Relaxed structures: Mg6Si2N

In Mg6Si2N, one Mg atom in 48 was replaced by Co, Cd or Sn. All runs used one cell of 72 atoms, in which the atoms and the lattice relaxed.

Mg6Si2N (Fm-3m), relaxed in r2SCAN+rVV10:
{"group": "Fm-3m", "cell": {"a": 8.447}, "sites": [["Mg", "24e", 0, 0, 0.2465], ["N", "4a", 0, 0, 0], ["Si", "8c", 0.25, 0.25, 0.25]]}

Co substituting for Mg in Mg6Si2N (Fm-3m), 1 in 48, spin-polarized, relaxed in r2SCAN:
72
Lattice="-0.0037 8.4506 8.5006 8.4082 -0.0037 8.5006 8.4046 8.4469 0" pbc="T T T"
N 0.003 0.016 0.013
N 4.19 4.218 0.007
Mg 4.091 4.245 2.118
Si 6.281 6.319 2.102
Mg 8.376 8.434 2.098
Si 2.072 2.189 2.231
Mg 4.421 2.065 4.241
Co 2.059 3.544 4.241
N 0.063 4.218 4.241
Mg 6.332 4.469 4.241
Mg 8.644 6.288 4.241
Mg 3.816 6.37 4.241
Mg 6.245 8.157 4.241
Mg 10.538 8.627 4.241
Mg 8.165 10.595 4.241
Mg 8.399 4.225 6.322
Mg 12.638 8.42 6.322
Mg 4.195 8.453 6.328
Si 10.477 10.636 6.25
Mg 8.503 12.695 6.314
Si 6.289 2.125 6.383
Mg 4.091 4.245 6.363
Si 6.281 6.319 6.38
Si 10.506 6.347 6.386
Mg 8.376 8.434 6.383
Si 6.319 10.567 6.401
Si 2.12 6.386 6.461
Mg 10.531 4.163 8.43
Mg 8.314 2.09 8.495
N 4.19 4.218 8.474
Mg 6.27 4.304 8.463
Mg 4.135 6.301 8.493
Mg 12.544 6.297 8.489
Mg 8.479 6.373 8.484
Mg 6.33 8.377 8.488
Mg 14.738 8.374 8.494
Mg 2.075 8.528 8.518
N 8.408 8.462 8.468
Mg 10.483 8.524 8.464
Mg 8.31 10.541 8.487
Mg 4.29 10.6 8.509
Mg 12.698 10.596 8.473
Mg 6.267 12.755 8.519
Mg 8.476 14.824 8.498
Mg 10.527 12.613 8.552
Si 10.528 6.382 10.521
Si 6.32 6.332 10.558
Mg 8.415 8.437 10.573
Si 6.285 10.576 10.599
Si 10.506 10.564 10.561
Si 14.728 10.563 10.581
Mg 12.641 12.67 10.582
Si 10.503 14.797 10.596
Mg 8.507 4.244 10.668
Mg 4.23 8.423 10.66
Mg 12.603 8.449 10.654
Mg 8.396 12.675 10.66
Mg 8.877 6.247 12.741
Mg 6.3 8.152 12.741
N 4.212 8.429 12.741
N 12.596 8.453 12.741
Mg 10.541 8.779 12.741
Mg 12.909 10.533 12.741
Mg 8.128 10.595 12.741
Mg 10.484 12.419 12.741
N 8.406 12.666 12.741
Mg 14.808 12.963 12.741
Mg 12.374 14.793 12.741
Mg 8.415 8.437 14.91
Si 10.506 10.564 14.922
Mg 12.641 12.67 14.901
Si 14.724 14.779 14.924

Co substituting for Mg in Mg6Si2N (Fm-3m), 1 in 48, spin-polarized, relaxed in PBEsol:
72
Lattice="-0.0069 8.4518 8.4627 8.3868 -0.0069 8.4627 8.3799 8.4449 0" pbc="T T T"
N 0.012 0.022 0.02
N 4.174 4.215 0.017
Mg 4.051 4.243 2.133
Si 6.261 6.319 2.105
Mg 8.365 8.44 2.105
Si 2.041 2.213 2.337
Mg 4.348 2.07 4.222
Co 2.007 3.61 4.222
N 0.097 4.218 4.222
Mg 6.296 4.417 4.222
Mg 8.559 6.28 4.222
Mg 3.816 6.361 4.222
Mg 6.225 8.191 4.222
Mg 10.506 8.521 4.222
Mg 8.174 10.582 4.222
Si 10.421 10.658 6.106
Si 6.263 2.123 6.349
Mg 4.051 4.243 6.311
Mg 8.373 4.215 6.301
Si 6.261 6.319 6.338
Mg 8.365 8.44 6.338
Mg 12.613 8.41 6.301
Mg 4.182 8.454 6.306
Mg 8.478 12.713 6.303
Si 10.477 6.341 6.35
Si 2.118 6.385 6.437
Si 6.307 10.566 6.364
N 4.174 4.215 8.427
Mg 10.493 4.207 8.383
Mg 6.257 4.265 8.411
Mg 8.415 6.369 8.431
Mg 6.307 8.417 8.442
N 8.392 8.467 8.424
Mg 10.468 8.472 8.429
Mg 8.319 10.549 8.443
Mg 12.624 10.588 8.424
Mg 8.326 2.098 8.464
Mg 4.166 6.301 8.451
Mg 12.552 6.294 8.456
Mg 14.694 8.41 8.464
Mg 2.081 8.479 8.478
Mg 4.238 10.595 8.482
Mg 6.25 12.717 8.495
Mg 10.486 12.658 8.524
Mg 8.408 14.821 8.475
Si 6.317 6.323 10.511
Si 10.505 6.378 10.469
Mg 8.387 8.436 10.531
Si 10.477 10.563 10.508
Si 14.693 10.559 10.542
Mg 12.612 12.665 10.539
Mg 8.485 4.261 10.603
Mg 4.226 8.416 10.605
Mg 12.568 8.447 10.6
Si 6.256 10.575 10.558
Mg 8.366 12.667 10.605
Si 10.47 14.793 10.556
Mg 8.846 6.26 12.684
Mg 6.3 8.187 12.684
N 4.208 8.416 12.684
N 12.553 8.454 12.684
Mg 10.499 8.754 12.684
Mg 12.843 10.542 12.684
Mg 8.135 10.582 12.684
Mg 10.463 12.462 12.684
N 8.377 12.656 12.684
Mg 14.777 12.92 12.684
Mg 12.401 14.767 12.684
Mg 8.387 8.436 14.838
Mg 12.612 12.665 14.83
Si 10.477 10.563 14.861
Si 14.697 14.768 14.858

Co substituting for Mg in Mg6Si2N (Fm-3m), 1 in 48, spin-polarized, relaxed in r2SCAN+rVV10 (doubtful):
72
Lattice="-0.0067 8.4293 8.4497 8.4037 -0.0068 8.4497 8.397 8.4225 0" pbc="T T T"
N 0.005 0.013 0.012
N 4.19 4.206 0.003
Mg 4.093 4.22 2.107
Si 6.28 6.305 2.106
Mg 8.384 8.425 2.092
Si 2.074 2.172 2.216
Mg 4.304 2.077 4.215
Co 2.149 3.789 4.215
N 0.054 4.219 4.215
Mg 6.309 4.356 4.215
Mg 3.888 6.319 4.215
Mg 8.526 6.273 4.215
Mg 6.24 8.246 4.215
Mg 10.531 8.488 4.215
Mg 8.318 10.574 4.215
Si 10.471 10.594 6.215
Si 6.287 2.111 6.33
Mg 4.093 4.22 6.323
Mg 8.386 4.204 6.291
Si 6.28 6.305 6.325
Si 10.499 6.318 6.33
Mg 4.183 8.416 6.294
Mg 8.384 8.425 6.338
Mg 12.62 8.409 6.291
Si 6.309 10.53 6.334
Mg 8.506 12.657 6.277
Si 2.104 6.342 6.391
N 4.19 4.206 8.428
Mg 10.524 4.157 8.377
Mg 6.269 4.269 8.422
Mg 4.145 6.284 8.442
Mg 8.453 6.349 8.427
Mg 12.549 6.278 8.438
Mg 6.323 8.372 8.43
N 8.402 8.436 8.418
Mg 10.475 8.483 8.416
Mg 8.327 10.514 8.424
Mg 12.66 10.559 8.425
Mg 8.333 2.085 8.456
Mg 14.727 8.366 8.451
Mg 2.071 8.489 8.465
Mg 4.256 10.565 8.456
Mg 10.518 12.586 8.504
Mg 6.262 12.699 8.458
Mg 8.446 14.778 8.453
Si 6.313 6.317 10.52
Si 10.508 6.335 10.489
Mg 8.399 8.417 10.511
Si 10.495 10.529 10.524
Si 14.712 10.523 10.546
Mg 12.626 12.63 10.525
Si 10.492 14.747 10.55
Mg 8.513 4.228 10.604
Mg 4.216 8.416 10.589
Mg 12.587 8.409 10.586
Si 6.28 10.541 10.55
Mg 8.379 12.633 10.59
Mg 8.738 6.251 12.665
Mg 6.291 8.249 12.665
N 4.206 8.415 12.665
N 12.577 8.412 12.665
Mg 10.519 8.648 12.665
Mg 12.779 10.5 12.665
Mg 8.222 10.56 12.665
Mg 10.471 12.49 12.665
N 8.389 12.631 12.665
Mg 14.789 12.8 12.665
Mg 12.477 14.75 12.665
Mg 8.399 8.417 14.819
Si 10.495 10.529 14.806
Mg 12.626 12.63 14.805
Si 14.71 14.74 14.81

Cd substituting for Mg in Mg6Si2N (Fm-3m), 1 in 48, relaxed in r2SCAN:
{"group": "I4mm", "cell": {"a": 11.977, "c": 16.931}, "sites": [["Cd", "2a", 0, 0, 0.638], ["Mg", "2a", 0, 0, 0.1224], ["Mg", "2a", 0, 0, 0.376], ["Mg", "2a", 0, 0, 0.8771], ["Mg", "4b", 0, 0.5, 0.1223], ["Mg", "4b", 0, 0.5, 0.3761], ["Mg", "8c", 0.1223, 0.1223, 0.5023], ["Mg", "8c", 0.1232, 0.1232, 0.9991], ["Mg", "8c", 0.1263, 0.1263, 0.2494], ["Mg", "8c", 0.1283, 0.1283, 0.7516], ["Mg", "8c", 0.248, 0.248, 0.3733], ["Mg", "8c", 0.249, 0.249, 0.1267], ["Mg", "16e", 0.1232, 0.3766, 0.4992], ["Mg", "16e", 0.1265, 0.3728, 0.2498], ["N", "2a", 0, 0, 0.4982], ["N", "2a", 0, 0, 0.9996], ["N", "4b", 0, 0.5, 0.499], ["N", "8c", 0.2492, 0.2492, 0.2499], ["Si", "8d", 0, 0.2494, 0.874], ["Si", "8d", 0, 0.2501, 0.1242], ["Si", "8d", 0, 0.2504, 0.3747], ["Si", "8d", 0, 0.2537, 0.6252]]}

Cd substituting for Mg in Mg6Si2N (Fm-3m), 1 in 48, relaxed in PBEsol:
{"group": "I4mm", "cell": {"a": 11.958, "c": 16.905}, "sites": [["Cd", "2a", 0, 0, 0.6376], ["Mg", "2a", 0, 0, 0.1228], ["Mg", "2a", 0, 0, 0.3757], ["Mg", "2a", 0, 0, 0.8767], ["Mg", "4b", 0, 0.5, 0.1227], ["Mg", "4b", 0, 0.5, 0.3757], ["Mg", "8c", 0.1226, 0.1226, 0.5027], ["Mg", "8c", 0.1236, 0.1236, 0.9991], ["Mg", "8c", 0.1259, 0.1259, 0.2494], ["Mg", "8c", 0.1278, 0.1278, 0.7513], ["Mg", "8c", 0.2481, 0.2481, 0.3736], ["Mg", "8c", 0.249, 0.249, 0.1263], ["Mg", "16e", 0.1235, 0.3762, 0.4992], ["Mg", "16e", 0.1262, 0.3731, 0.2498], ["N", "2a", 0, 0, 0.4983], ["N", "2a", 0, 0, 0.9996], ["N", "4b", 0, 0.5, 0.499], ["N", "8c", 0.2492, 0.2492, 0.2499], ["Si", "8d", 0, 0.2493, 0.8739], ["Si", "8d", 0, 0.2502, 0.1242], ["Si", "8d", 0, 0.2504, 0.3748], ["Si", "8d", 0, 0.2532, 0.6252]]}

Cd substituting for Mg in Mg6Si2N (Fm-3m), 1 in 48, relaxed in r2SCAN+rVV10:
{"group": "I4mm", "cell": {"a": 11.956, "c": 16.899}, "sites": [["Cd", "2a", 0, 0, 0.6378], ["Mg", "2a", 0, 0, 0.1226], ["Mg", "2a", 0, 0, 0.3759], ["Mg", "2a", 0, 0, 0.8769], ["Mg", "4b", 0, 0.5, 0.1225], ["Mg", "4b", 0, 0.5, 0.376], ["Mg", "8c", 0.1224, 0.1224, 0.5023], ["Mg", "8c", 0.1233, 0.1233, 0.9991], ["Mg", "8c", 0.1262, 0.1262, 0.2494], ["Mg", "8c", 0.1282, 0.1282, 0.7515], ["Mg", "8c", 0.2481, 0.2481, 0.3734], ["Mg", "8c", 0.249, 0.249, 0.1266], ["Mg", "16e", 0.1233, 0.3765, 0.4992], ["Mg", "16e", 0.1264, 0.3729, 0.2498], ["N", "2a", 0, 0, 0.4982], ["N", "2a", 0, 0, 0.9996], ["N", "4b", 0, 0.5, 0.499], ["N", "8c", 0.2492, 0.2492, 0.2499], ["Si", "8d", 0, 0.2493, 0.874], ["Si", "8d", 0, 0.2501, 0.1242], ["Si", "8d", 0, 0.2504, 0.3747], ["Si", "8d", 0, 0.2536, 0.6252]]}

Sn substituting for Mg in Mg6Si2N (Fm-3m), 1 in 48, relaxed in r2SCAN:
{"group": "I4mm", "cell": {"a": 11.974, "c": 16.938}, "sites": [["Mg", "2a", 0, 0, 0.1222], ["Mg", "2a", 0, 0, 0.6234], ["Mg", "2a", 0, 0, 0.8772], ["Mg", "4b", 0, 0.5, 0.1241], ["Mg", "4b", 0, 0.5, 0.3777], ["Mg", "8c", 0.1235, 0.1235, 0.0006], ["Mg", "8c", 0.124, 0.124, 0.4997], ["Mg", "8c", 0.1259, 0.1259, 0.7505], ["Mg", "8c", 0.1294, 0.1294, 0.2468], ["Mg", "8c", 0.2477, 0.2477, 0.6266], ["Mg", "8c", 0.2492, 0.2492, 0.8733], ["Mg", "16e", 0.1232, 0.3766, 0.5008], ["Mg", "16e", 0.1262, 0.3725, 0.7502], ["N", "2a", 0, 0, 0.4971], ["N", "2a", 0, 0, 0.9999], ["N", "4b", 0, 0.5, 0.0012], ["N", "8c", 0.2487, 0.2487, 0.7499], ["Si", "8d", 0, 0.2489, 0.6244], ["Si", "8d", 0, 0.249, 0.1267], ["Si", "8d", 0, 0.2512, 0.3757], ["Si", "8d", 0, 0.2513, 0.876], ["Sn", "2a", 0, 0, 0.3649]]}

Sn substituting for Mg in Mg6Si2N (Fm-3m), 1 in 48, relaxed in PBEsol:
{"group": "I4mm", "cell": {"a": 11.959, "c": 16.921}, "sites": [["Mg", "2a", 0, 0, 0.1226], ["Mg", "2a", 0, 0, 0.6239], ["Mg", "2a", 0, 0, 0.8769], ["Mg", "4b", 0, 0.5, 0.1245], ["Mg", "4b", 0, 0.5, 0.3774], ["Mg", "8c", 0.1238, 0.1238, 0.0005], ["Mg", "8c", 0.1242, 0.1242, 0.4997], ["Mg", "8c", 0.1256, 0.1256, 0.7506], ["Mg", "8c", 0.129, 0.129, 0.2467], ["Mg", "8c", 0.2477, 0.2477, 0.6263], ["Mg", "8c", 0.2497, 0.2497, 0.8736], ["Mg", "16e", 0.1235, 0.3762, 0.5007], ["Mg", "16e", 0.1258, 0.3729, 0.7502], ["N", "2a", 0, 0, 0.4977], ["N", "2a", 0, 0, 0], ["N", "4b", 0, 0.5, 0.0013], ["N", "8c", 0.2486, 0.2486, 0.7499], ["Si", "8d", 0, 0.249, 0.6246], ["Si", "8d", 0, 0.2492, 0.1266], ["Si", "8d", 0, 0.2512, 0.3756], ["Si", "8d", 0, 0.2512, 0.876], ["Sn", "2a", 0, 0, 0.365]]}

Sn substituting for Mg in Mg6Si2N (Fm-3m), 1 in 48, relaxed in r2SCAN+rVV10:
{"group": "I4mm", "cell": {"a": 11.952, "c": 16.907}, "sites": [["Mg", "2a", 0, 0, 0.1223], ["Mg", "2a", 0, 0, 0.6235], ["Mg", "2a", 0, 0, 0.8771], ["Mg", "4b", 0, 0.5, 0.1242], ["Mg", "4b", 0, 0.5, 0.3776], ["Mg", "8c", 0.1235, 0.1235, 0.0005], ["Mg", "8c", 0.1241, 0.1241, 0.4997], ["Mg", "8c", 0.1258, 0.1258, 0.7505], ["Mg", "8c", 0.1293, 0.1293, 0.2469], ["Mg", "8c", 0.2478, 0.2478, 0.6265], ["Mg", "8c", 0.2493, 0.2493, 0.8734], ["Mg", "16e", 0.1233, 0.3765, 0.5008], ["Mg", "16e", 0.1261, 0.3726, 0.7502], ["N", "2a", 0, 0, 0.4971], ["N", "2a", 0, 0, 0], ["N", "4b", 0, 0.5, 0.0012], ["N", "8c", 0.2487, 0.2487, 0.7499], ["Si", "8d", 0, 0.2489, 0.6245], ["Si", "8d", 0, 0.2491, 0.1267], ["Si", "8d", 0, 0.2512, 0.3757], ["Si", "8d", 0, 0.2512, 0.8759], ["Sn", "2a", 0, 0, 0.3649]]}
